Relaxed crystal structures

Mg2Si (Fm-3m), relaxed in PBEsol:
{"group": "Fm-3m", "cell": {"a": 6.325}, "sites": [["Mg", "8c", 0.25, 0.25, 0.25], ["Si", "4a", 0, 0, 0]]}
